Relaxed surfaces of Ta3ZnN (Cmcm)

Miller indices refer to the conventional cell with roughly a = 3.2 Å, b = 10.8 Å, c = 8.4 Å. A slab's termination, or an adsorbate's site, needn't be the most stable one. Unless it was free, the lattice is the bulk crystal's, which may come from another functional.

A (130) slab (8 N, 24 Ta and 8 Zn atoms), relaxed in RPBE:
40
Lattice="7.2431 0 0 0 8.4639 0 0 0 23.1831" pbc="T T F"
Zn 2.111 6.348 7.22
N 5.129 0.036 7.865
N 5.129 4.196 7.865
Ta 4.773 6.348 7.898
Zn 0.931 2.116 8.038
Ta 7.188 4.698 8.012
Ta 7.188 7.998 8.012
Ta 3.077 0.396 8.291
Ta 3.077 3.836 8.291
Ta 5.48 2.116 8.37
Ta 2.565 6.348 9.966
Zn 7.141 6.348 10.07
Ta 5.12 4.58 10.205
Ta 5.12 8.116 10.205
N 2.981 4.257 10.422
N 2.981 8.439 10.422
Ta 0.848 0.424 10.58
Ta 3.322 2.116 10.609
Ta 0.848 3.808 10.58
Zn 6.001 2.116 10.968
Zn 5.266 6.348 12.215
Ta 3.176 4.656 12.603
Ta 0.702 6.348 12.574
Ta 3.176 8.04 12.603
N 1.043 0.025 12.761
N 1.043 4.207 12.761
Ta 6.148 0.348 12.978
Ta 6.148 3.884 12.978
Zn 4.126 2.116 13.113
Ta 1.459 2.116 13.217
Ta 5.787 6.348 14.813
Ta 0.947 4.628 14.892
Ta 0.947 8.068 14.892
Zn 3.093 6.348 15.146
Ta 4.079 0.466 15.171
Ta 4.079 3.766 15.171
Ta 6.494 2.116 15.285
N 6.138 4.268 15.319
N 6.138 8.428 15.319
Zn 1.913 2.116 15.963

A (130) slab with H added as an adsorbate (1 H, 8 N, 24 Ta and 8 Zn atoms), relaxed in RPBE with the first 20 atoms held:
41
Lattice="7.2431 0 0 0 8.4639 0 0 0 23.1831" pbc="T T F"
Zn 2.111 6.348 5.97
N 5.129 0.036 6.615
N 5.129 4.196 6.615
Ta 4.773 6.348 6.648
Zn 0.931 2.116 6.788
Ta 7.188 4.698 6.762
Ta 7.188 7.998 6.762
Ta 3.077 0.396 7.041
Ta 3.077 3.836 7.041
Ta 5.48 2.116 7.12
Ta 2.565 6.348 8.716
Zn 7.141 6.348 8.82
Ta 5.12 4.58 8.955
Ta 5.12 8.116 8.955
N 2.981 4.257 9.172
N 2.981 8.439 9.172
Ta 0.848 0.424 9.33
Ta 0.848 3.808 9.33
Ta 3.322 2.116 9.359
Zn 6.001 2.116 9.718
Zn 5.253 6.348 10.949
Ta 0.692 6.348 11.335
Ta 3.16 4.653 11.358
Ta 3.16 8.043 11.358
N 1.025 0.033 11.514
N 1.025 4.199 11.514
Ta 6.134 0.352 11.727
Ta 6.134 3.88 11.727
Zn 4.123 2.116 11.879
Ta 1.479 2.116 11.982
Ta 5.719 6.348 13.535
Ta 0.901 4.609 13.648
Ta 0.901 8.086 13.648
Ta 4.012 0.458 13.943
Ta 4.011 3.774 13.943
Zn 3.029 6.348 13.854
Ta 6.41 2.116 14.054
N 6.091 4.288 14.057
N 6.092 8.408 14.057
Zn 1.811 2.116 14.702
H 4.598 2.116 14.963

A (130) slab with H added as an adsorbate (1 H, 8 N, 24 Ta and 8 Zn atoms), relaxed in RPBE with the first 20 atoms held:
41
Lattice="7.2431 0 0 0 8.4639 0 0 0 23.1831" pbc="T T F"
Zn 2.111 6.348 5.97
N 5.129 0.036 6.615
N 5.129 4.196 6.615
Ta 4.773 6.348 6.648
Zn 0.931 2.116 6.788
Ta 7.188 4.698 6.762
Ta 7.188 7.998 6.762
Ta 3.077 0.396 7.041
Ta 3.077 3.836 7.041
Ta 5.48 2.116 7.12
Ta 2.565 6.348 8.716
Zn 7.141 6.348 8.82
Ta 5.12 4.58 8.955
Ta 5.12 8.116 8.955
N 2.981 4.257 9.172
N 2.981 8.439 9.172
Ta 0.848 0.424 9.33
Ta 0.848 3.808 9.33
Ta 3.322 2.116 9.359
Zn 6.001 2.116 9.718
Zn 5.241 6.348 10.955
Ta 0.685 6.35 11.327
Ta 3.158 4.65 11.35
Ta 3.147 8.034 11.365
N 1.014 0.026 11.53
N 1.026 4.208 11.513
Ta 6.129 0.347 11.705
Ta 6.134 3.887 11.717
Zn 4.118 2.105 11.893
Ta 1.449 2.119 11.97
Ta 5.759 6.367 13.542
Ta 0.914 4.636 13.643
Ta 0.958 8.105 13.677
Zn 3.073 6.315 13.823
Ta 4.055 3.773 13.93
Ta 4.024 0.448 13.963
Ta 6.449 2.118 14.001
N 6.109 8.436 14.027
N 6.106 4.277 14.057
Zn 1.877 2.227 14.729
H 2.336 0.203 14.964

A (130) slab with OH added as an adsorbate (1 H, 8 N, 1 O, 24 Ta and 8 Zn atoms), relaxed in RPBE with the first 20 atoms held:
42
Lattice="7.2431 0 0 0 8.4639 0 0 0 23.1831" pbc="T T F"
Zn 2.111 6.348 5.97
N 5.129 0.036 6.615
N 5.129 4.196 6.615
Ta 4.773 6.348 6.648
Zn 0.931 2.116 6.788
Ta 7.188 4.698 6.762
Ta 7.188 7.998 6.762
Ta 3.077 0.396 7.041
Ta 3.077 3.836 7.041
Ta 5.48 2.116 7.12
Ta 2.565 6.348 8.716
Zn 7.141 6.348 8.82
Ta 5.12 4.58 8.955
Ta 5.12 8.116 8.955
N 2.981 4.257 9.172
N 2.981 8.439 9.172
Ta 0.848 0.424 9.33
Ta 0.848 3.808 9.33
Ta 3.322 2.116 9.359
Zn 6.001 2.116 9.718
Zn 5.248 6.348 10.943
Ta 0.687 6.348 11.328
Ta 3.152 4.663 11.357
Ta 3.152 8.034 11.357
N 1.007 0.034 11.513
N 1.006 4.199 11.513
Ta 6.118 0.358 11.721
Ta 6.118 3.873 11.719
Zn 4.102 2.116 11.916
Ta 1.461 2.116 11.969
Ta 5.695 6.347 13.524
Ta 0.9 4.597 13.646
Ta 0.9 8.1 13.646
Zn 3.014 6.349 13.839
Ta 3.969 0.45 13.974
Ta 6.377 2.115 14.045
Ta 3.968 3.784 13.975
N 6.074 4.297 14.04
N 6.074 8.398 14.041
Zn 1.726 2.117 14.683
O 4.686 2.118 15.433
H 4.606 2.108 16.4

A (130) slab with OH added as an adsorbate (1 H, 8 N, 1 O, 24 Ta and 8 Zn atoms), relaxed in RPBE with the first 20 atoms held:
42
Lattice="7.2431 0 0 0 8.4639 0 0 0 23.1831" pbc="T T F"
Zn 2.111 6.348 5.97
N 5.129 0.036 6.615
N 5.129 4.196 6.615
Ta 4.773 6.348 6.648
Zn 0.931 2.116 6.788
Ta 7.188 4.698 6.762
Ta 7.188 7.998 6.762
Ta 3.077 0.396 7.041
Ta 3.077 3.836 7.041
Ta 5.48 2.116 7.12
Ta 2.565 6.348 8.716
Zn 7.141 6.348 8.82
Ta 5.12 4.58 8.955
Ta 5.12 8.116 8.955
N 2.981 4.257 9.172
N 2.981 8.439 9.172
Ta 0.848 0.424 9.33
Ta 0.848 3.808 9.33
Ta 3.322 2.116 9.359
Zn 6.001 2.116 9.718
Zn 5.25 6.348 10.998
Ta 3.156 4.643 11.342
Ta 0.694 6.348 11.341
Ta 3.156 8.053 11.342
N 1.036 0.026 11.526
N 1.036 4.206 11.527
Ta 6.156 0.351 11.719
Ta 6.156 3.881 11.719
Zn 4.134 2.116 11.848
Ta 1.469 2.116 11.979
Ta 5.802 6.348 13.64
Ta 0.929 4.619 13.682
Zn 3.125 6.348 13.735
Ta 0.929 8.077 13.681
Ta 4.03 0.477 13.906
Ta 4.03 3.755 13.905
N 6.066 0.036 14.042
N 6.066 4.196 14.041
Ta 6.517 2.116 14.068
Zn 1.908 2.116 14.742
O 0.301 6.349 15.025
H 0.311 6.351 15.996
